Relaxed structures: amorphous SiO2/HfO2 with an oxide layer of 75% Mo and 25% Y

Each slab has the added oxide between SiO2 below and HfO2 above. Learned potentials melted, quenched and relaxed it. DFT then relaxed only its middle, for up to 12 steps.

A slab (Hf24Mo6O117Si24Y2), relaxed in r2SCAN:
173
Lattice="10.5 0 0 0 10.5 0 0 0 30" pbc="T T F"
O 6.88 1.986 5.088
O 9.453 3.037 5.077
O 0.9 5.006 5.181
O 8.8 5.603 5.302
O 7.811 8.13 5.323
O 8.746 0.333 5.461
O 3.539 5.602 5.479
O 6.226 5.941 5.581
O 4.389 0.881 5.74
Si 8.409 1.913 5.664
Si 9.922 4.499 5.697
O 1.839 7.519 5.692
O 4.967 3.49 5.787
Si 2.026 5.938 5.945
Si 7.684 6.596 5.924
Si 5.539 1.998 6.011
O 10.185 8.838 6.01
O 2.057 10.131 5.992
Si 4.941 5.082 6.097
Si 8.664 9.329 6.071
Si 1.22 8.806 6.434
Si 3.386 0.126 6.782
O 8.416 2.32 7.235
O 10.035 4.465 7.326
O 1.813 5.718 7.546
O 7.998 6.759 7.539
O 3.985 9.291 7.467
O 5.978 1.661 7.556
O 8.048 9.364 7.591
O 4.933 5.23 7.701
O 3.024 1.074 8.025
O 1.68 3.224 8.123
O 1.264 8.725 8.056
Si 0.859 4.606 8.24
O 5.887 7.891 8.25
Si 7.259 2.281 8.35
Si 7.469 8.053 8.391
Si 4.512 8.521 8.768
Si 2.779 2.365 8.918
O 6.702 3.678 8.983
Si 5.21 4.36 9.038
O 4.145 3.164 9.143
O 3.597 7.325 9.351
O 9.948 7.418 9.432
Si 0.443 8.721 9.435
O 10.159 10.144 9.388
O 7.871 1.287 9.495
O 0.545 5.045 9.728
O 7.616 8.334 10.011
O 4.66 9.624 9.962
Si 9.179 0.645 10.219
O 4.945 5.305 10.337
Si 9.91 6.054 10.33
O 2.212 1.966 10.358
O 10.052 1.902 10.737
O 8.636 5.221 10.698
Si 4.024 6.569 10.734
O 1.312 8.507 10.823
Si 1.029 2.065 11.449
Si 7.704 9.011 11.495
Si 4.854 9.257 11.529
O 8.741 10.24 11.482
O 2.664 6.317 11.585
O 4.851 7.636 11.634
O 0.057 6.419 11.825
Si 1.418 7.29 11.929
O 6.322 9.702 11.993
O 0.888 3.397 12.268
O 1.348 0.737 12.367
O 3.723 9.957 12.43
Y 9.378 4.125 12.461
O 8.184 7.939 12.618
Si 2.754 0.535 13.122
O 4.861 4.68 13.193
O 3.49 1.946 13.321
O 8.589 2.225 13.429
O 7.624 5.198 13.505
O 1.496 7.846 13.483
Mo 7.545 6.872 14.039
Mo 4.029 3.564 14.129
O 5.939 2.462 14.193
O 2.459 4.455 14.321
O 10.335 4.73 14.447
O 5.964 7.359 14.378
O 2.31 10.391 14.581
O 10.084 9.655 14.713
Mo 7.515 2.085 14.796
Mo 1.125 9.038 14.887
O 7.4 0.297 15.355
O 8.522 6.919 15.521
Mo 1.026 4.304 15.657
O 4.684 9.996 15.823
O 1.038 2.63 15.94
O 4.364 3.606 15.872
O 8.091 3.246 15.968
O 6.193 5.449 16.491
O 1.323 8.564 16.558
Mo 6.093 10.298 16.672
O 2.436 5.217 16.807
O 10.464 4.965 17.08
Y 8.185 5.288 17.113
O 6.919 8.758 17.121
O 6.225 1.597 17.183
Hf 4.531 5.132 17.281
O 10.157 2.807 18.539
O 2.524 10.487 18.521
O 4.799 3.662 18.634
Hf 1.274 5.403 18.625
O 4.936 6.778 18.591
O 2.434 7.042 18.641
O 5.425 10.135 18.626
O 10.455 7.128 18.657
O 10.431 10.389 18.685
O 2.118 3.453 18.805
O 7.721 6.59 18.948
Hf 1.323 8.765 18.865
Hf 1.249 1.621 18.994
Hf 6.344 2.329 19.007
O 7.608 3.857 19.009
Hf 6.377 8.153 18.989
O 7.936 1.456 19.975
Hf 9.177 3.246 20.094
O 7.97 8.834 20.096
Hf 3.883 10.427 20.105
Hf 9.212 7.056 20.166
Hf 9.195 10.409 20.245
Hf 3.585 3.566 20.304
Hf 3.744 6.873 20.274
O 10.095 5.131 20.417
O 2.428 5.279 20.43
O 2.691 8.782 20.401
O 2.694 1.616 20.457
O 5.195 1.752 20.585
O 10.492 1.605 20.724
O 5.21 8.539 20.666
O 0.002 8.697 20.678
O 4.954 5.169 20.797
O 3.992 3.41 22.345
O 9.241 3.405 22.336
O 3.992 6.91 22.343
O 9.24 6.909 22.336
O 3.993 10.412 22.344
O 9.242 10.41 22.34
O 1.272 3.411 22.532
O 6.521 3.412 22.538
O 1.271 6.91 22.536
O 6.521 6.913 22.543
O 1.273 10.409 22.535
O 6.523 10.414 22.538
Hf 0.158 1.659 22.817
Hf 5.407 1.663 22.827
Hf 0.159 5.158 22.818
Hf 5.409 5.162 22.828
Hf 0.159 8.659 22.82
Hf 5.41 8.664 22.826
Hf 2.743 3.409 23.927
Hf 7.997 3.41 23.925
Hf 2.746 6.909 23.928
Hf 7.999 6.91 23.928
Hf 2.745 10.409 23.927
Hf 7.996 10.412 23.927
O 1.6 1.662 24.343
O 4.043 1.66 24.304
O 9.295 1.66 24.296
O 1.6 5.159 24.349
O 4.043 5.161 24.303
O 9.295 5.158 24.293
O 1.601 8.661 24.35
O 4.043 8.659 24.3
O 9.295 8.655 24.296
O 6.852 1.663 24.352
O 6.854 5.161 24.354
O 6.853 8.666 24.354

A slab (Hf24Mo6O117Si24Y2), relaxed in r2SCAN:
173
Lattice="10.5 0 0 0 10.5 0 0 0 31" pbc="T T F"
O 8.882 0.385 5.303
O 0.942 1.291 5.396
O 3.593 0.827 5.53
O 0.524 9.231 5.525
O 6.196 0.616 5.615
O 0.556 6.672 5.757
Si 10.387 0.167 5.883
O 2.601 3.229 6.038
Si 7.65 1.052 6.148
Si 2.325 1.642 6.139
O 7.774 2.646 6.096
O 9.667 4.363 6.254
O 2.803 8.039 6.262
O 5.389 7.23 6.445
Si 1.197 8.036 6.378
Si 4.857 0.524 6.513
O 7.023 5.058 6.519
O 4.294 5.002 6.849
Si 0.125 5.529 6.823
Si 8.195 3.984 6.875
Si 5.708 5.776 7.106
Si 4.173 8.086 7.122
O 4.696 9.592 7.215
Si 2.924 4.26 7.253
O 10.269 0.291 7.493
O 1.544 5.079 7.483
O 7.701 0.554 7.7
O 2.305 1.253 7.742
O 4.858 1.587 7.771
O 9.619 6.216 7.917
O 0.794 8.129 7.975
O 8.791 8.791 8.397
Si 8.999 10.402 8.403
O 8.339 3.732 8.471
Si 3.509 1.893 8.649
O 3.883 7.493 8.616
O 3.242 3.494 8.658
O 5.988 5.991 8.694
Si 9.894 7.629 8.654
Si 5.028 6.923 9.638
O 9.277 0.529 9.83
Si 8.485 3.727 10.076
O 3.433 1.474 10.203
O 9.869 7.255 10.234
O 5.723 8.242 10.296
O 7.592 2.45 10.63
O 8.114 5.218 10.611
O 9.984 3.377 10.657
O 4.498 5.935 10.783
Si 8.294 1.012 11.021
O 7.25 10.294 11.173
Si 8.849 6.522 11.276
Si 6.676 8.809 11.483
Si 2.988 2.163 11.616
O 3.407 3.714 11.744
O 2.187 7.015 11.706
O 7.764 7.65 11.715
O 1.406 2.054 11.906
Si 10.373 2.561 12.03
Si 4.376 4.979 12.059
O 9.353 1.302 12.213
O 5.842 4.279 12.365
O 9.607 5.985 12.577
O 3.812 1.249 12.71
O 5.774 9.143 12.816
O 3.064 8.957 13.169
O 10.082 3.491 13.322
O 3.985 5.827 13.392
Mo 2.168 6.958 13.389
Mo 4.307 10.106 13.451
O 6.792 1.846 13.707
Si 10.244 5.051 13.737
O 1.367 5.301 13.722
O 0.746 7.873 13.827
Mo 6.226 3.426 13.97
O 8.228 8.217 14.407
O 4.743 3.461 14.891
O 7.257 4.53 14.926
O 4.361 10.303 15.104
O 9.673 5.44 15.178
O 2.981 7.188 15.354
O 5.661 7.641 15.431
O 7.006 10.33 15.412
Y 10.095 7.939 15.738
Mo 7.126 8.559 15.709
Y 4.533 5.641 15.77
O 1.617 9.332 16.162
O 0.818 2.253 16.316
O 9.627 10.093 16.3
O 2.632 4.537 16.619
Si 2.269 7.925 16.649
Hf 8.252 5.012 16.728
O 8.197 7.074 16.696
Hf 8.113 0.737 17.142
O 7.614 2.757 17.145
O 0.996 7.084 17.107
O 2.898 1.067 17.229
Hf 0.822 0.347 17.264
Mo 1.317 3.624 17.336
O 6.194 5.422 17.302
O 10.327 4.512 17.534
O 7.189 9.414 17.547
O 3.421 8.149 17.77
O 9.726 0.987 18.378
O 4.791 2.302 18.688
Mo 3.557 1.037 18.864
O 1.9 2.893 18.914
O 8.092 4.673 18.878
O 4.658 10.174 18.989
O 1.77 10.296 19.014
O 7.255 0.901 19.095
Hf 6.693 2.996 19.084
Hf 6.536 6.058 19.279
Si 3.572 7.654 19.315
O 7.781 7.793 19.34
O 2.716 6.306 19.397
O 5.215 7.622 19.447
Hf 6.534 9.381 19.409
O 5.665 4.475 19.937
O 10.115 6.183 20.114
O 10.031 2.82 20.175
O 9.927 9.642 20.239
Hf 9.129 1.026 20.565
O 3.096 1.187 20.74
O 3.161 8.442 20.692
Hf 9.127 4.504 20.785
Hf 9.181 7.862 20.795
O 7.593 2.758 20.93
Hf 1.494 2.821 21.041
Hf 1.551 6.103 21.016
Hf 1.424 9.76 20.97
O 2.903 4.386 21.1
O 7.628 6.106 21.147
O 7.509 9.756 21.113
O 0.548 1.01 21.487
O 0.702 7.938 21.516
O 0.501 4.489 21.694
O 5.038 6.308 22.233
O 5.063 9.775 22.213
O 5.057 2.737 22.273
O 8.528 1.032 22.671
O 8.496 4.41 22.738
Hf 4.087 4.507 22.721
O 8.505 7.982 22.719
Hf 4.096 1.022 22.822
O 2.568 2.615 22.846
O 2.602 6.382 22.799
Hf 4.1 8.045 22.817
O 2.584 9.799 22.799
Hf 6.999 2.759 23.089
Hf 6.999 6.262 23.089
Hf 6.999 9.76 23.092
O 6.109 1.01 23.714
O 0.084 2.75 23.746
O 6.111 4.51 23.707
O 0.083 6.255 23.748
O 6.108 8.01 23.716
O 0.083 9.754 23.757
Hf 9.523 4.508 24.449
Hf 9.521 1.008 24.462
Hf 9.521 8.008 24.458
O 3.161 1.006 24.635
O 3.163 4.51 24.634
O 3.165 8.008 24.645
Hf 1.835 2.755 24.682
Hf 1.836 6.256 24.684
Hf 1.836 9.754 24.688
O 8.307 2.757 24.808
O 8.305 6.252 24.804
O 8.304 9.754 24.815
O 0.796 1.008 25.531
O 0.796 4.503 25.522
O 0.795 8.002 25.529

A slab (Hf24Mo6O117Si24Y2), relaxed in r2SCAN:
173
Lattice="10.5 0 0 0 10.5 0 0 0 31" pbc="T T F"
O 8.595 2.858 5.494
O 0.786 3.398 5.67
O 10.207 0.818 5.758
O 5.875 2.416 5.816
O 2.65 5.409 5.833
O 3.262 2.797 5.969
O 3.583 8.041 6.042
O 1.741 9.798 6.034
Si 10.053 2.413 6.096
O 4.184 0.282 6.255
Si 7.246 3.088 6.395
Si 2.167 3.931 6.374
Si 4.482 1.883 6.5
O 9.866 8.601 6.453
O 5.073 6.066 6.606
Si 3.532 6.531 6.646
O 7.477 7.368 6.644
Si 3.209 9.513 6.63
Si 0.245 10.005 6.569
O 7.181 4.684 6.678
Si 6.567 6.095 7.181
Si 8.673 8.107 7.477
O 10.048 2.59 7.707
O 7.49 2.323 7.804
O 2.063 4.099 8.008
O 4.572 2.184 8.089
O 2.935 6.519 8.167
O 3.147 9.309 8.232
O 0.291 10.341 8.159
O 8.343 9.506 8.271
Si 8.811 2.454 8.726
O 8.938 7.068 8.746
O 6.499 6.269 8.802
Si 2.335 5.307 9.079
Si 9.527 10.202 9.168
O 0.739 5.66 9.519
O 8.951 1.108 9.566
Si 4.834 1.651 9.602
O 4.861 0.016 9.682
Si 3.719 9.355 9.756
O 8.498 3.377 10.034
Si 9.883 6.43 10.024
O 6.179 2.296 10.186
O 3.392 5.254 10.282
Si 7.104 6.513 10.26
O 4.222 7.87 10.289
O 3.604 2.184 10.527
O 10.036 9.634 10.535
O 8.509 5.793 10.706
O 7.275 8.048 10.726
O 2.584 9.746 10.826
Si 4.267 6.435 11.036
Si 7.378 2.835 11.15
O 5.833 6.01 11.194
O 10.459 7.331 11.242
Si 10.187 8.8 11.88
O 6.997 4.009 12.145
O 6.339 9.97 12.075
O 7.669 1.628 12.24
Si 3.572 2.149 12.153
Si 7.229 8.649 12.242
Si 2.397 10 12.439
O 2.395 1.135 12.624
O 3.687 6.285 12.557
O 5.017 1.687 12.697
O 3.316 3.642 12.707
O 1.151 5.252 12.655
O 8.793 8.844 12.713
O 0.917 9.35 12.77
Si 6.401 0.859 12.933
Si 2.746 5.075 13.13
O 6.493 7.698 13.334
O 3.559 9.398 13.345
Y 7.015 5.515 13.491
O 9.214 5.477 13.834
Mo 0.393 5.274 14.389
O 6.392 0.357 14.455
O 2.438 5.218 14.691
Y 5.078 9.221 14.788
O 0.288 3.568 15.035
O 6.23 4.467 15.346
O 0.422 6.616 15.523
O 2.676 8.283 15.814
O 6.879 8.129 15.984
O 2.02 1.389 16.09
O 4.378 0.253 16.643
O 9.771 8.62 16.559
O 9.772 1.299 16.831
Mo 0.018 2.816 16.781
Mo 1.281 8.11 16.801
Mo 5.686 4.229 17.012
O 4.132 3.165 17.076
Mo 3.286 1.466 17.236
Mo 8.094 8.456 17.188
O 9.371 3.916 17.354
O 5.737 5.823 17.719
O 1.428 9.556 17.826
O 6.788 3.229 17.89
O 1.596 6.823 17.94
O 1.43 3.019 17.967
O 7.537 9.88 18.08
O 8.045 7.183 18.398
O 2.912 1.005 18.975
O 5.53 1.331 19.786
O 8.078 1.388 19.836
O 7.97 4.737 19.816
O 2.748 4.869 19.802
O 0.279 8.303 19.845
O 2.867 8.27 19.804
O 5.834 8.327 19.84
O 0.481 1.299 19.917
O 5.471 4.653 19.891
O 0.248 4.88 19.862
Hf 6.692 6.348 19.88
Hf 1.575 9.975 19.943
Hf 1.46 3.234 20.003
Hf 6.788 10.235 19.985
Hf 1.649 6.577 20.109
Hf 6.9 3.037 20.168
O 8.272 6.752 21.195
O 8.336 9.861 21.214
Hf 9.511 1.31 21.295
O 3.042 2.886 21.28
Hf 4.123 4.775 21.334
Hf 9.379 4.856 21.306
Hf 4.281 8.296 21.263
Hf 4.261 1.29 21.362
Hf 9.568 8.281 21.408
O 3.072 10.168 21.355
O 8.335 3.066 21.639
O 3.082 6.578 21.607
O 5.581 6.504 21.691
O 5.588 3.001 21.822
O 0.315 3.095 21.755
O 0.337 6.553 21.811
O 0.36 10.035 21.782
O 5.608 10.082 21.768
O 4.448 1.297 23.448
O 9.699 1.303 23.442
O 4.445 4.8 23.445
O 9.693 4.802 23.443
O 4.447 8.3 23.448
O 9.696 8.294 23.445
O 1.724 1.296 23.644
O 6.976 1.297 23.634
O 1.722 4.797 23.648
O 6.972 4.797 23.636
O 1.724 8.291 23.646
O 6.974 8.297 23.636
Hf 0.61 3.046 23.929
Hf 5.858 3.046 23.926
Hf 0.608 6.544 23.935
Hf 5.858 6.547 23.925
Hf 0.611 10.044 23.929
Hf 5.857 10.047 23.93
Hf 3.195 1.294 25.033
Hf 8.445 1.297 25.025
Hf 3.196 4.794 25.034
Hf 8.442 4.796 25.027
Hf 3.196 8.293 25.035
Hf 8.443 8.296 25.027
O 4.489 3.046 25.399
O 9.736 3.049 25.398
O 4.492 6.547 25.402
O 9.737 6.546 25.407
O 4.489 10.049 25.405
O 9.737 10.049 25.396
O 2.047 3.045 25.46
O 7.295 3.047 25.453
O 2.049 6.544 25.466
O 7.296 6.547 25.451
O 2.047 10.043 25.458
O 7.297 10.047 25.453

A slab (Hf24Mo6O117Si24Y2), relaxed in r2SCAN:
173
Lattice="10.5 0 0 0 10.5 0 0 0 30" pbc="T T F"
O 2.804 2.815 5.049
O 8.186 3.61 5.031
O 5.684 2.677 5.197
O 4.209 0.537 5.26
O 9.304 6.249 5.287
O 7.726 0.898 5.415
O 0.268 4.088 5.37
O 0.856 7.983 5.472
Si 4.201 2.12 5.622
Si 7.235 2.443 5.705
Si 9.264 4.665 5.704
O 8.827 8.846 5.714
O 6.186 9.282 5.693
O 3.549 8.567 5.78
Si 1.425 3.113 5.941
Si 9.853 7.605 6.023
Si 4.667 9.713 6.081
Si 7.643 9.903 6.106
O 0.707 1.694 6.335
Si 2.077 8.446 6.456
O 1.689 9.894 7.06
O 4.124 2.274 7.228
O 7.365 2.613 7.328
O 1.978 3.761 7.326
O 8.797 4.752 7.259
Si 0.971 0.713 7.618
O 10.065 7.369 7.65
O 2.145 7.383 7.688
O 4.688 10.034 7.67
O 7.71 10.076 7.717
Si 2.926 2.761 8.195
Si 7.881 3.848 8.245
O 10.11 0.345 8.381
O 1.993 1.491 8.625
Si 0.854 7.152 8.653
O 6.59 4.569 8.881
Si 8.707 10.272 8.971
Si 4.751 10.046 9.272
O 3.472 3.657 9.389
O 8.873 3.459 9.47
O 1.025 5.764 9.467
O 8.602 8.8 9.688
O 4.718 1.075 9.835
O 0.729 8.289 9.806
O 6.125 9.435 9.832
O 6.672 6.911 9.898
O 8.248 0.791 10.139
O 3.604 9.205 10.055
Si 6.485 5.373 10.289
Si 7.177 8.356 10.345
Si 3.802 4.058 10.896
Si 8.937 3.895 11.04
O 5.044 5.086 10.95
Si 1.119 5.454 11.06
O 7.697 4.922 11.269
Si 4.844 1.363 11.447
O 10.35 4.56 11.418
Si 0.758 8.356 11.418
O 2.505 4.775 11.553
Si 7.947 1.251 11.667
Si 3.422 9.279 11.697
O 6.385 1.568 11.832
O 4.077 2.743 11.759
O 1.197 6.842 11.924
O 1.805 9.459 11.906
O 8.785 2.592 11.961
O 7.294 8.396 11.961
O 9.873 8.616 12.141
O 4.176 0.122 12.222
O 3.85 7.987 12.512
O 8.383 0.159 12.77
Si 8.486 9.062 12.82
O 1.593 2.216 13.942
O 9.763 5.782 13.935
Y 2.938 6.84 14.037
O 8.538 8.443 14.323
O 4.293 2.492 14.493
O 0.973 7.805 14.709
Mo 2.736 2.994 14.922
O 5.005 6.622 14.887
Mo 9.817 7.176 14.875
O 2.539 4.863 15.03
O 7.432 5.619 15.683
O 7.722 0.402 15.875
O 8.459 3.141 16.323
Mo 5.893 6.203 16.346
O 2.497 10.041 16.45
O 2.852 7.052 16.465
O 9.577 6.678 16.551
O 2.427 2.856 16.76
Mo 8.454 1.431 16.981
O 10.168 0.995 17.125
O 4.658 5.065 17.104
O 5.441 2.33 17.31
Hf 8.756 4.848 17.282
O 5.986 7.664 17.35
Mo 2.352 8.568 17.314
Hf 2.495 4.964 17.396
O 0.443 4.615 17.593
O 0.659 8.48 17.735
O 5.551 10.126 17.802
O 6.979 5.288 18.128
Y 1.489 1.408 18.199
Mo 5.406 1.219 18.591
O 7.586 1.341 18.564
O 3.328 8.861 18.817
O 3.618 1.046 19.022
O 3.447 3.974 18.985
O 1.924 6.183 18.969
O 8.98 3.764 19.07
Hf 5.436 8.517 19.242
O 9.052 9.726 19.248
Hf 5.383 4.722 19.311
O 4.63 6.6 19.489
O 9.653 6.59 19.474
Hf 0.286 4.785 19.715
Hf 0.034 8.55 19.735
O 1.15 2.855 19.8
O 1.214 10.36 19.768
O 6.004 2.744 19.935
O 6.001 10.363 20.213
O 7.014 7.995 20.277
Hf 7.923 3.156 20.695
O 6.858 5.007 20.768
Hf 2.948 6.588 20.765
Hf 2.876 10.027 20.808
Hf 7.922 10.058 20.777
Hf 2.836 3.239 20.858
Hf 8.175 6.505 20.889
O 1.641 8.179 20.967
O 8.752 1.376 21.242
O 1.649 4.964 21.188
O 4.179 8.445 21.224
O 9.356 4.738 21.342
O 4.174 4.793 21.3
O 3.576 1.37 21.418
O 9.27 8.383 21.393
O 2.821 3.095 22.969
O 8.072 3.103 22.972
O 2.826 6.601 22.968
O 8.074 6.6 22.973
O 2.824 10.107 22.972
O 8.076 10.1 22.973
O 0.1 3.101 23.168
O 5.35 3.099 23.166
O 0.102 6.599 23.162
O 5.352 6.601 23.169
O 0.102 10.1 23.17
O 5.354 10.101 23.163
Hf 4.235 1.349 23.456
Hf 9.488 1.35 23.456
Hf 4.239 4.85 23.452
Hf 9.486 4.85 23.456
Hf 9.488 8.349 23.456
Hf 4.24 8.352 23.454
Hf 1.573 3.099 24.555
Hf 6.821 3.099 24.556
Hf 1.574 6.598 24.551
Hf 6.824 6.599 24.559
Hf 1.574 10.1 24.557
Hf 6.823 10.1 24.556
O 2.867 1.351 24.931
O 8.115 1.352 24.927
O 2.868 4.849 24.922
O 8.117 4.852 24.931
O 8.118 8.35 24.929
O 2.868 8.352 24.923
O 5.674 1.349 24.982
O 0.425 1.351 24.983
O 5.676 4.85 24.98
O 0.427 4.853 24.981
O 0.427 8.347 24.982
O 5.677 8.353 24.984

A slab (Hf24Mo6O117Si24Y2), relaxed in r2SCAN:
173
Lattice="10.5 0 0 0 10.5 0 0 0 30" pbc="T T F"
O 7.322 1.73 5.066
O 6.641 9.567 5.146
O 9.236 10.458 5.175
O 7.495 7.1 5.332
O 0.609 8.67 5.291
O 7.77 4.581 5.384
O 1.306 0.767 5.534
Si 7.697 0.242 5.618
O 10.034 6.24 5.597
O 4.83 7.526 5.734
O 2.22 6.694 5.791
Si 0.179 10.134 5.829
Si 6.352 8.117 5.878
O 3.028 2.708 6.005
Si 7.357 3.101 5.972
Si 8.454 5.959 5.974
O 4.219 4.967 6.094
Si 0.727 7.261 6.092
Si 3.73 6.478 6.358
O 5.844 3.1 6.59
Si 1.938 1.7 6.707
Si 4.263 3.494 6.761
O 8.655 2.882 6.901
O 7.672 0.173 7.252
O 0.671 2.4 7.507
O 6.643 8.289 7.461
O 0.143 10.117 7.459
O 8.443 6.073 7.607
O 0.541 7.594 7.692
O 2.887 0.908 7.793
O 3.634 6.554 7.956
Si 9.725 2.888 8.088
Si 7.491 9.409 8.261
O 3.903 3.24 8.353
Si 0.024 8.908 8.54
O 10.012 4.357 8.723
O 8.916 8.877 8.783
Si 3.51 1.811 9.005
Si 8.939 5.509 8.998
O 4.198 8.829 9.276
O 4.807 0.98 9.436
O 9.259 1.958 9.358
Si 3.874 7.23 9.405
O 6.661 9.737 9.618
O 7.719 4.903 9.863
O 9.662 6.625 9.894
O 0.793 9.082 9.943
Si 5.105 9.989 9.978
O 2.513 2.11 10.229
O 2.453 7.054 10.169
O 5.048 6.533 10.284
Si 9.274 1.891 10.984
Si 1.564 8.092 11.01
O 8.559 0.505 11.495
O 0.283 1.855 11.544
Si 7.782 4.552 11.456
Si 9.524 6.84 11.485
O 8.332 3.047 11.622
O 4.792 10.053 11.557
Si 1.881 2.053 11.718
O 8.438 8.047 11.717
Si 5.17 6.053 11.851
O 0.477 7.318 11.943
O 6.319 4.885 12.019
O 2.47 8.914 12.012
O 3.757 5.322 12.148
O 8.911 5.517 12.159
O 2.649 0.902 12.54
O 2.059 3.418 12.556
Si 3.504 10.023 12.566
Mo 8.425 9.6 12.688
O 5.427 7.267 12.85
Si 2.865 4.608 13.26
O 6.983 9.498 13.66
O 9.765 9.482 13.675
O 1.768 5.685 13.899
O 4.03 9.601 14.008
O 9.282 1.571 14.323
O 4.801 1.815 14.49
O 3.737 4.271 14.573
Hf 5.378 8.295 14.612
O 7.656 3.801 14.969
O 6.57 6.528 15.242
O 3.827 7.135 15.46
Mo 2.224 6.382 15.559
Mo 4.146 2.712 15.744
Mo 9.039 2.43 15.752
O 10.131 3.909 15.828
O 1.096 7.577 15.85
O 2.39 2.414 15.959
Mo 6.86 4.99 16.031
O 6.079 9.289 16.196
O 5.304 4.211 16.581
O 7.603 1.713 16.719
O 2.086 5.148 16.901
O 10.211 1.743 17.056
O 4.687 1.67 17.163
Hf 1.029 3.352 17.275
O 8 5.248 17.302
Hf 6.283 0.256 17.381
O 3.641 8.843 17.729
O 7.694 10.189 18.745
O 2.395 3.105 18.768
O 10.387 3.723 18.947
O 5.208 0.151 19.088
O 2.368 7.018 19.07
Y 8.977 1.62 19.215
O 7.788 3.502 19.237
O 10.15 6.941 19.207
O 7.65 6.998 19.219
O 4.892 7.051 19.191
O 4.98 3.315 19.317
Y 3.708 5.123 19.274
O 10.282 10.221 19.279
Mo 3.493 8.457 19.365
O 2.725 10.334 19.446
Hf 3.755 1.642 19.527
Hf 8.767 5.264 19.497
Hf 8.935 8.621 19.597
Hf 1.007 3.395 20.724
Hf 6.379 3.415 20.729
Hf 0.991 6.845 20.71
Hf 6.235 6.952 20.722
Hf 1.113 10.411 20.75
O 7.407 1.562 20.809
O 2.114 5.087 20.758
Hf 6.312 10.416 20.773
O 2.209 1.755 20.914
O 2.13 8.568 20.912
O 7.409 5.235 20.998
O 4.812 8.74 21.034
O 7.445 8.743 21.002
O 10.187 1.739 21.093
O 4.919 5.227 21.146
O 4.877 1.583 21.218
O 10.084 5.134 21.154
O 10.126 8.597 21.233
O 0.759 3.415 22.839
O 6.007 3.42 22.832
O 0.76 6.921 22.838
O 6.008 6.917 22.83
O 0.76 10.417 22.842
O 6.009 10.417 22.832
O 3.478 3.418 23.024
O 8.733 3.419 23.032
O 3.482 6.918 23.032
O 8.731 6.921 23.027
O 3.481 10.421 23.025
O 8.734 10.418 23.032
Hf 4.598 1.67 23.311
Hf 9.849 1.669 23.324
Hf 4.595 5.168 23.314
Hf 9.845 5.171 23.317
Hf 4.598 8.67 23.312
Hf 9.85 8.668 23.323
Hf 2.011 3.417 24.422
Hf 7.259 3.418 24.418
Hf 2.011 6.918 24.422
Hf 7.259 6.918 24.417
Hf 2.016 10.418 24.423
Hf 7.262 10.417 24.418
O 0.717 1.669 24.8
O 3.161 1.668 24.841
O 5.965 1.671 24.785
O 8.406 1.668 24.845
O 0.714 5.172 24.79
O 3.156 5.164 24.842
O 5.961 5.169 24.789
O 8.404 5.171 24.841
O 0.72 8.667 24.797
O 3.162 8.671 24.841
O 5.966 8.669 24.786
O 8.408 8.666 24.845
